Relaxed surfaces of Nb4NiGe (I422)

Miller indices refer to the conventional cell with roughly a = 6.3 Å, c = 5.0 Å. A slab's termination, or an adsorbate's site, needn't be the most stable one. Unless it was free, the lattice is the bulk crystal's, which may come from another functional.

A (110) slab (4 Ge, 16 Nb and 4 Ni atoms), relaxed in r2SCAN with the first 12 atoms held:
24
Lattice="5.0674 0 0 2.5337 4.3932 0 0 0 30.976" pbc="T T F"
Nb 1.267 2.197 11.783
Ni 0 0 12.603
Ge 2.534 0 12.603
Nb 3.801 2.197 13.423
Nb 1.267 0.82 14.8
Nb 6.334 3.573 14.8
Nb 3.801 2.197 16.176
Ge 0 0 16.996
Ni 2.534 0 16.996
Nb 1.267 2.197 17.816
Nb 3.801 0.82 19.193
Nb 3.801 3.573 19.193
Nb 3.801 2.197 7.72
Ge 0 0 8.057
Ni 2.534 0 8.216
Nb 1.267 2.197 9.108
Nb 3.812 0.804 10.384
Nb 3.789 3.589 10.384
Nb 1.267 2.197 20.549
Ni 0 0 21.386
Ge 2.534 0 21.384
Nb 3.801 2.197 22.364
Nb 1.219 0.998 23.44
Nb 6.382 3.396 23.44

A (211) slab (5 Ge, 20 Nb and 5 Ni atoms), relaxed in r2SCAN with the first 10 atoms held:
30
Lattice="5.0715 0 0 1.274 7.9156 0 0 0 25.7434" pbc="T T F"
Nb 5.002 7.269 10.817
Ni 2.54 3.652 11.044
Ge 1.274 5.477 12.263
Nb 3.883 1.86 12.49
Nb 2.544 7.758 12.799
Nb 3.81 5.022 12.945
Nb 1.197 3.005 13.253
Ni 5.08 7.303 13.481
Ge 2.54 1.213 14.699
Nb 1.351 5.512 14.926
Ge 2.446 6.14 7.31
Nb 5.241 2.491 7.816
Nb 2.484 0.475 8.021
Nb 4.956 5.702 8.196
Nb 2.444 3.682 8.438
Ni 6.331 7.898 8.514
Ge 3.783 1.832 9.867
Nb 2.601 6.095 10.047
Nb 5.078 4.105 10.338
Nb 1.262 1.338 10.486
Nb 5.078 0.752 15.345
Nb 3.832 3.545 15.285
Nb 3.781 6.63 15.728
Ni 1.264 3.049 15.91
Nb 2.591 1.237 17.342
Ge 5.191 4.847 17.317
Nb 1.422 7.211 17.531
Nb 2.657 4.365 17.649
Nb 4.945 2.208 17.933
Ni 3.848 6.711 18.251

A (101) slab (4 Ge, 16 Nb and 4 Ni atoms), relaxed in r2SCAN with the first 10 atoms held:
24
Lattice="5.0715 0 0 1.2658 4.911 0 0 0 29.2568" pbc="T T F"
Ni 0 0 11.683
Nb 2.536 0.733 12.05
Nb 2.536 3.197 13.28
Ge 5.071 3.93 13.647
Nb 5.149 1.292 14.013
Nb 2.463 0.677 15.244
Ni 3.806 2.949 15.61
Nb 1.27 3.682 15.977
Nb 5.076 1.235 17.207
Ge 2.54 1.968 17.574
Nb 2.592 4.519 7.581
Ni 2.391 2.023 7.768
Nb 4.914 2.678 8.251
Nb 3.803 0.219 9.278
Ge 1.256 0.989 9.773
Nb 2.573 3.27 10.077
Nb 4.976 2.66 11.308
Nb 3.899 4.236 17.922
Nb 1.229 3.645 19.216
Ni 1.275 0.949 19.506
Nb 3.819 1.701 19.943
Nb 3.854 4.154 20.969
Nb 1.423 2.348 21.552
Ge 0.06 0.079 21.681

A (112) slab (5 Ge, 20 Nb and 5 Ni atoms), relaxed in r2SCAN:
30
Lattice="5.0715 0 0 0 8.7864 0 0 0 24.9351" pbc="T T F"
Nb 2.49 2.3 7.761
Ge 1.118 8.746 7.868
Ni 1.252 4.397 8.137
Nb 3.756 5.199 8.198
Nb 3.668 7.902 8.281
Nb 5.015 2.193 8.832
Nb 1.306 6.6 9.466
Nb 2.539 0.749 10.163
Nb 2.521 3.614 10.295
Ge 5.057 4.414 10.33
Ni 0.036 8.754 10.273
Nb 3.684 6.6 10.968
Nb 0.099 2.193 11.76
Ge 3.806 0.039 12.468
Ni 3.806 4.391 12.468
Nb 1.27 5.247 12.468
Nb 1.27 7.976 12.468
Nb 2.441 2.193 13.175
Nb 3.927 6.6 13.967
Nb 0.019 3.614 14.64
Ge 2.555 4.414 14.605
Ni 2.504 8.754 14.662
Nb 0.001 0.749 14.773
Nb 1.234 6.6 15.469
Nb 2.596 2.193 16.103
Nb 3.855 5.199 16.737
Nb 3.943 7.902 16.654
Ni 1.288 4.397 16.798
Ge 1.422 8.746 17.067
Nb 0.05 2.3 17.175

A (332) slab (9 Ge, 36 Nb and 9 Ni atoms), relaxed in r2SCAN:
54
Lattice="8.7794 0 0 0 8.7864 0 0 0 25.0746" pbc="T T F"
Ge 0.007 4.351 7.374
Nb 4.27 5.389 7.629
Nb 7.276 6.526 7.646
Nb 4.211 7.798 7.595
Ni 0.034 8.722 7.592
Nb 1.477 6.565 7.734
Ge 6.497 0.105 8.542
Ni 6.59 4.332 8.624
Nb 2.236 0.694 8.734
Nb 4.913 2.234 8.694
Nb 2.153 3.62 8.818
Nb 8.086 2.236 8.882
Ge 4.41 4.431 10.039
Nb 0.022 5.196 9.986
Nb 2.845 6.583 10.018
Nb 8.74 8.009 9.971
Ni 4.384 8.758 10.013
Nb 5.931 6.644 10.053
Nb 6.565 0.812 11.208
Nb 0.687 2.216 11.179
Nb 6.6 3.569 11.223
Ge 2.166 0.027 11.311
Nb 3.728 2.203 11.318
Ni 2.197 4.378 11.301
Nb 7.29 6.609 12.434
Ni 0 0.02 12.537
Ge 0 4.401 12.537
Nb 4.39 5.222 12.537
Nb 4.39 7.969 12.537
Nb 1.49 6.609 12.64
Ge 6.614 0.027 13.763
Nb 5.051 2.203 13.757
Ni 6.582 4.378 13.773
Nb 2.215 0.812 13.867
Nb 8.092 2.216 13.896
Nb 2.18 3.569 13.852
Ge 4.369 4.431 15.036
Nb 2.848 6.644 15.022
Nb 8.757 5.196 15.089
Nb 5.934 6.583 15.056
Nb 0.04 8.009 15.104
Ni 4.396 8.758 15.062
Nb 0.693 2.236 16.193
Nb 6.543 0.694 16.34
Nb 6.626 3.62 16.257
Nb 3.866 2.234 16.38
Ge 2.282 0.105 16.532
Ni 2.189 4.332 16.451
Nb 7.302 6.565 17.341
Nb 4.51 5.389 17.446
Nb 1.503 6.526 17.428
Nb 4.568 7.798 17.48
Ni 8.745 8.722 17.483
Ge 8.773 4.351 17.701

A (100) slab (5 Ge, 20 Nb and 5 Ni atoms), relaxed in r2SCAN:
30
Lattice="5.0674 0 0 0 6.2129 0 0 0 29.153" pbc="T T F"
Nb 3.789 2.248 7.702
Nb 1.278 3.965 7.702
Ge 2.534 0 8.113
Ni 0 0 8.301
Nb 1.277 2.063 9.365
Nb 3.79 4.15 9.365
Nb 3.768 0.946 10.448
Nb 1.3 5.266 10.448
Ge 0 3.106 11.478
Ni 2.534 3.106 11.491
Nb 1.261 0.961 12.452
Nb 3.806 5.252 12.452
Nb 3.797 2.123 13.605
Nb 1.27 4.09 13.605
Ni 0 0 14.577
Ge 2.534 0 14.577
Nb 1.27 2.123 15.548
Nb 3.797 4.09 15.548
Nb 3.806 0.961 16.701
Nb 1.261 5.252 16.701
Ge 0 3.106 17.675
Ni 2.534 3.106 17.662
Nb 1.3 0.946 18.705
Nb 3.768 5.266 18.705
Nb 3.79 2.063 19.788
Nb 1.277 4.15 19.788
Ni 0 0 20.852
Ge 2.534 0 21.04
Nb 1.278 2.248 21.451
Nb 3.789 3.965 21.451

A (001) slab (5 Ge, 20 Nb and 5 Ni atoms), relaxed in r2SCAN with the first 12 atoms held:
30
Lattice="6.2129 0 0 0 6.2129 0 0 0 26.1817" pbc="T T F"
Nb 4.08 0.974 11.191
Nb 0.974 2.133 11.191
Nb 5.239 4.08 11.191
Nb 2.133 5.239 11.191
Ni 0 0 12.457
Ge 3.106 3.106 12.457
Nb 2.133 0.974 13.724
Nb 5.239 2.133 13.724
Nb 0.974 4.08 13.724
Nb 4.08 5.239 13.724
Ge 0 0 14.991
Ni 3.106 3.106 14.991
Ni 0 0 7.468
Ge 3.106 3.106 7.522
Nb 2.101 0.96 8.722
Nb 5.253 2.101 8.722
Nb 0.96 4.112 8.722
Nb 4.112 5.253 8.722
Ni 3.106 3.106 9.947
Ge 0 0 10.029
Nb 4.095 1.029 16.247
Nb 1.029 2.117 16.247
Nb 5.184 4.095 16.247
Nb 2.117 5.184 16.247
Ni 0 0 17.578
Ge 3.106 3.106 17.64
Nb 2.134 0.858 18.622
Nb 5.355 2.134 18.622
Nb 0.858 4.078 18.622
Nb 4.078 5.355 18.622

A (111) slab (14 Ge, 56 Nb and 14 Ni atoms), relaxed in r2SCAN:
84
Lattice="8.7864 0 0 0 13.4133 0 0 0 26.398" pbc="T T F"
Nb 0.946 3.461 7.633
Nb 3.428 3.536 7.569
Ge 4.337 1.024 7.999
Ge 8.754 7.664 8.126
Nb 2.163 6.124 8.187
Ni 0.031 1.009 8.315
Ni 4.311 7.575 8.305
Nb 6.695 13.186 8.314
Nb 6.571 2.465 8.558
Nb 2.122 9.125 8.636
Nb 5.041 5.207 8.996
Nb 8.023 5.281 9.123
Nb 0.863 12.03 9.157
Nb 3.521 12.099 9.156
Nb 2.2 1.362 9.573
Ge 4.499 9.669 9.646
Nb 6.629 8.037 9.707
Ni 8.728 9.57 9.769
Ni 4.343 2.845 9.885
Ge 0.001 2.877 9.979
Nb 2.17 4.384 10.197
Nb 6.634 11.164 10.152
Nb 5.16 0.487 10.64
Nb 0.803 7.154 10.696
Nb 3.593 7.251 10.661
Nb 8.024 0.457 10.766
Nb 6.553 3.284 11.32
Nb 2.263 9.979 11.266
Ge 4.411 4.841 11.541
Ni 8.779 4.791 11.577
Ge 0.061 11.464 11.613
Ni 4.372 11.501 11.555
Nb 6.625 6.307 11.735
Nb 2.207 13.013 11.766
Nb 3.581 2.398 12.349
Nb 5.205 9.143 12.273
Nb 7.962 9.088 12.333
Nb 0.854 2.39 12.411
Nb 2.223 5.232 13.024
Nb 6.605 11.893 12.98
Ge 0.028 6.709 13.217
Ni 4.41 6.735 13.174
Ni 0.017 13.385 13.224
Ge 4.421 13.411 13.181
Nb 6.616 1.475 13.374
Nb 2.211 8.227 13.418
Nb 5.248 4.317 13.987
Nb 7.974 4.309 14.049
Nb 0.812 10.977 14.125
Nb 3.568 11.032 14.065
Nb 6.601 7.107 14.632
Nb 2.232 0.399 14.663
Ni 4.386 1.916 14.821
Ni 8.766 8.619 14.843
Ge 4.454 8.656 14.785
Ge 0.017 1.866 14.857
Nb 2.16 3.422 15.078
Nb 6.657 10.141 15.132
Nb 3.631 6.25 15.632
Nb 7.986 12.869 15.737
Nb 5.196 12.965 15.702
Nb 0.767 6.22 15.758
Nb 6.563 2.322 16.201
Nb 2.241 8.955 16.246
Ge 4.394 3.83 16.419
Ni 8.736 3.861 16.513
Ni 4.335 10.55 16.629
Nb 2.236 12.083 16.691
Nb 6.593 5.345 16.825
Ge 0.105 10.451 16.752
Nb 7.914 8.021 17.242
Nb 5.256 8.09 17.241
Nb 3.629 1.426 17.275
Nb 0.648 1.5 17.402
Nb 2.178 4.241 17.84
Nb 6.516 10.995 17.762
Ni 4.424 5.697 18.083
Nb 2.302 6.934 18.084
Ni 8.704 12.545 18.093
Nb 6.556 0.582 18.211
Ge 4.36 12.456 18.272
Ge 8.73 5.683 18.399
Nb 5.339 3.246 18.765
Nb 7.821 3.17 18.829

A (312) slab (7 Ge, 28 Nb and 7 Ni atoms), relaxed in r2SCAN with the first 14 atoms held:
42
Lattice="5.0715 0 0 0.0081 12.4209 0 0 0 25.2545" pbc="T T F"
Ni 3.806 4.659 11.075
Ge 1.274 10.87 11.075
Nb 1.197 8.25 11.561
Nb 3.81 10.29 11.654
Nb 2.536 0.58 12.048
Nb 0.077 2.619 12.141
Ni 0 0 12.627
Ge 2.54 6.21 12.627
Nb 2.463 3.591 13.114
Nb 0.004 5.631 13.207
Nb 3.81 8.342 13.6
Nb 1.351 10.381 13.693
Ge 3.806 1.551 14.18
Ni 1.274 7.762 14.18
Nb 3.781 2.215 7.56
Nb 1.457 4.051 7.689
Ge 3.644 7.812 7.891
Ni 1.268 1.54 7.968
Nb 3.707 5.176 8.506
Nb 1.104 7.237 8.681
Nb 5.011 9.843 9.034
Nb 2.592 12.051 9.132
Ni 2.515 9.346 9.424
Ge 5.028 3.129 9.612
Nb 4.983 0.482 9.998
Nb 2.497 2.527 10.091
Nb 1.273 5.265 10.474
Nb 3.859 7.267 10.567
Nb 1.265 0.942 14.729
Nb 3.778 11.319 14.68
Nb 0.041 3.68 15.196
Nb 2.605 5.737 15.297
Ni 2.504 3.074 15.7
Ge 0.095 9.224 15.875
Nb 4.996 6.516 16.06
Nb 2.64 8.741 16.129
Nb 1.41 11.481 16.57
Nb 3.835 1.014 16.755
Ni 3.861 10.895 17.184
Ge 1.41 4.649 17.454
Nb 1.13 1.926 17.558
Nb 3.931 3.825 17.604

A (310) slab (6 Ge, 24 Nb and 6 Ni atoms), relaxed in r2SCAN:
36
Lattice="5.0674 0 0 2.5337 9.8235 0 0 0 25.3367" pbc="T T F"
Ge 4.984 3.882 7.5
Nb 6.292 9.498 7.565
Ni 2.469 3.907 7.69
Nb 6.274 6.321 7.688
Nb 1.284 1.605 8.155
Nb 3.827 8.176 8.219
Nb 3.839 5.645 9.25
Nb 3.831 2.351 9.457
Ni 0.02 0.022 9.753
Ge 2.558 0.035 9.845
Nb 1.231 4.185 9.964
Nb 6.349 7.507 9.966
Nb 1.262 1.768 11.364
Nb 3.814 8.201 11.455
Ge 2.56 5.847 11.608
Ni 5.083 5.877 11.64
Nb 3.825 3.545 11.947
Nb 3.839 0.287 12.118
Nb 6.373 7.572 13.218
Nb 1.292 4.314 13.39
Ni 2.549 1.982 13.697
Ge 5.094 2.012 13.728
Nb 3.814 9.481 13.882
Nb 3.795 6.091 13.973
Nb 3.815 0.352 15.37
Nb 3.765 3.674 15.372
Ge 5.092 7.824 15.492
Ni 2.553 7.837 15.584
Nb 6.365 5.508 15.88
Nb 1.305 2.214 16.087
Nb 3.827 9.506 17.117
Nb 3.817 6.253 17.182
Nb 3.742 1.538 17.649
Ni 5.003 3.952 17.647
Ge 2.451 3.976 17.837
Nb 6.292 8.185 17.772

A (321) slab (7 Ge, 28 Nb and 7 Ni atoms), relaxed in r2SCAN with the first 15 atoms held:
42
Lattice="5.0715 0 0 -1.2577 11.8209 0 0 0 26.0477" pbc="T T F"
Nb 3.737 11.238 11.164
Ge 2.54 5.708 11.316
Nb 3.81 8.05 11.371
Nb 0.004 5.403 12.077
Ni 1.274 7.746 12.132
Nb 0.077 2.215 12.284
Nb 2.463 3.493 12.796
Ge 0.008 9.783 12.948
Nb 2.536 0.305 13.002
Nb 2.544 9.479 13.709
Ni 0 0 13.763
Nb 2.617 6.291 13.916
Nb -0.069 7.568 14.427
Ge 3.806 2.038 14.579
Nb 0.004 4.38 14.634
Nb 1.576 1.842 7.617
Nb 3.583 3.003 7.999
Ge 1.204 9.414 7.967
Nb 2.522 11.744 8.25
Ni 0.017 11.389 8.812
Nb 3.717 9.142 8.924
Nb 3.976 5.9 9.144
Nb 1.293 4.06 9.584
Nb 1.209 7.236 9.562
Ge 0.026 1.68 9.727
Nb 2.559 1.327 10.488
Ni 3.812 3.685 10.493
Nb 1.344 9.938 10.65
Nb 1.273 1.703 15.291
Ni 2.496 4.065 15.37
Nb 0.082 10.349 15.561
Nb 2.524 11.642 16.065
Nb 2.585 8.497 16.206
Ge 1.296 6.16 16.371
Nb 3.845 5.662 16.802
Ni 0 8.165 17.028
Nb 3.834 2.584 17.15
Nb 1.081 3.691 17.508
Nb 1.303 0.712 17.777
Ge 3.871 10.081 18
Nb 1.341 10.089 18.248
Ni 3.855 0.419 18.538

A (301) slab (12 Ge, 48 Nb and 12 Ni atoms), relaxed in r2SCAN:
72
Lattice="6.2129 0 0 0 16.4228 0 0 0 26.2823" pbc="T T F"
Ge 0.06 14.275 7.329
Nb 1.236 4.358 8.046
Nb 4.296 12.639 7.983
Nb 5.342 10.1 8.131
Nb 2.208 1.839 8.167
Ni 0.146 0.039 8.323
Ni 3.244 8.244 8.426
Nb 5.105 6.586 8.834
Nb 2.183 14.896 8.803
Nb 0.902 12.229 8.946
Nb 3.992 4.029 8.985
Ge 6.078 2.363 9.158
Ge 2.982 10.594 9.151
Nb 0.863 9.041 9.727
Nb 4.019 0.848 9.814
Nb 2.189 6.181 9.762
Nb 5.252 14.444 9.872
Ni 0 4.689 10.284
Ni 3.102 12.908 10.279
Nb 0.961 0.383 10.747
Nb 2.059 3.153 10.73
Nb 4.077 8.562 10.739
Nb 5.164 11.377 10.689
Ge 0.027 7.002 11.199
Ge 3.086 15.249 11.245
Nb 0.969 13.708 11.637
Nb 5.221 2.713 11.737
Nb 4.072 5.521 11.674
Nb 2.109 10.904 11.695
Ni 3.061 1.171 12.213
Ni 6.172 9.366 12.158
Nb 2.114 7.851 12.628
Nb 5.209 16.078 12.602
Nb 4.05 13.271 12.731
Nb 0.941 5.059 12.774
Ge 6.21 11.717 13.123
Ge 3.104 3.525 13.159
Nb 4.047 10.183 13.509
Nb 0.943 1.972 13.551
Nb 5.22 7.391 13.654
Nb 2.103 15.587 13.68
Ni 3.065 5.877 14.124
Ni 6.167 14.072 14.069
Nb 2.115 12.529 14.546
Nb 4.076 1.535 14.646
Nb 5.215 4.339 14.587
Nb 0.965 9.722 14.608
Ge 6.193 16.416 15.037
Ge 3.133 8.241 15.083
Nb 0.97 6.681 15.544
Nb 4.067 14.86 15.535
Nb 2.058 3.866 15.593
Nb 5.166 12.09 15.553
Ni 6.209 2.334 16.003
Ni 3.106 10.554 15.998
Nb 2.146 0.798 16.41
Nb 5.296 9.061 16.52
Nb 0.913 14.394 16.468
Nb 3.97 6.201 16.555
Ge 6.089 4.649 17.132
Ge 2.972 12.88 17.124
Nb 4.008 3.013 17.336
Nb 0.885 11.214 17.297
Nb 1.998 8.657 17.448
Nb 5.29 0.346 17.48
Ni 0.138 6.998 17.856
Ni 3.252 15.203 17.959
Nb 5.315 13.403 18.115
Nb 2.235 5.143 18.151
Nb 4.343 10.885 18.236
Nb 1.189 2.604 18.3
Ge 3.166 0.968 18.953

A (103) slab (14 Ge, 56 Nb and 14 Ni atoms), relaxed in r2SCAN:
84
Lattice="6.2129 0 0 0 19.3154 0 0 0 26.1898" pbc="T T F"
Ge 6.165 18.65 7.489
Nb 5.489 3.693 7.875
Nb 2.415 13.131 7.882
Nb 0.883 1.703 8.201
Nb 3.966 11.283 8.227
Ni 0.01 6.144 8.318
Ni 3.043 15.633 8.311
Nb 4.037 0.63 8.49
Nb 0.942 10.31 8.564
Ge 3.067 3.103 8.74
Ge 6.151 12.756 8.751
Nb 2.12 18.035 8.938
Nb 5.235 8.465 9.031
Nb 5.177 16.908 9.213
Nb 2.126 7.355 9.31
Nb 4.138 5.378 9.681
Nb 0.996 15.026 9.746
Ni 3.078 9.63 9.812
Ni 6.172 19.306 9.848
Nb 1.041 4.323 9.911
Nb 4.114 13.941 9.953
Nb 5.147 2.398 10.453
Nb 2.02 12.049 10.522
Nb 2.15 1.314 10.687
Ge 0.014 6.658 10.74
Nb 5.264 11.007 10.745
Ge 3.108 16.322 10.747
Nb 4.09 18.698 11.323
Ni 3.115 3.664 11.44
Nb 0.992 9.036 11.361
Ni 6.201 13.305 11.492
Nb 4.111 7.962 11.626
Nb 0.96 17.606 11.598
Nb 2.174 6.043 12.116
Nb 5.254 15.68 12.143
Ge 0.014 0.699 12.231
Ge 3.126 10.352 12.262
Nb 5.231 4.917 12.437
Nb 2.104 14.58 12.443
Nb 0.976 3.087 12.886
Nb 4.07 12.742 12.947
Ni 0.03 7.325 13.095
Ni 3.099 16.982 13.095
Nb 4.07 1.908 13.243
Nb 0.976 11.563 13.303
Nb 2.104 0.069 13.747
Nb 5.231 9.732 13.752
Ge 3.126 4.298 13.928
Ge 0.014 13.95 13.959
Nb 5.254 18.285 14.047
Nb 2.174 8.607 14.074
Nb 4.111 6.687 14.564
Nb 0.96 16.359 14.592
Ni 6.201 1.345 14.697
Ni 3.115 10.986 14.75
Nb 0.992 5.613 14.829
Nb 4.09 15.267 14.867
Nb 5.264 3.643 15.445
Ge 0.014 7.991 15.45
Ge 3.108 17.643 15.442
Nb 2.15 13.336 15.503
Nb 2.02 2.601 15.668
Nb 5.147 12.251 15.737
Nb 4.114 0.708 16.237
Nb 1.041 10.327 16.279
Ni 6.172 14.658 16.341
Ni 3.078 5.019 16.378
Nb 0.996 18.939 16.443
Nb 4.138 9.271 16.509
Nb 2.126 7.295 16.88
Nb 5.177 17.057 16.977
Nb 5.235 6.185 17.158
Nb 2.12 15.93 17.252
Ge 6.151 1.894 17.438
Ge 3.067 11.546 17.45
Nb 0.942 4.34 17.626
Nb 4.037 14.019 17.7
Ni 0.01 8.506 17.872
Ni 3.043 18.332 17.878
Nb 3.966 3.367 17.963
Nb 0.883 12.946 17.988
Nb 2.415 1.518 18.308
Nb 5.489 10.957 18.315
Ge 6.165 15.315 18.701
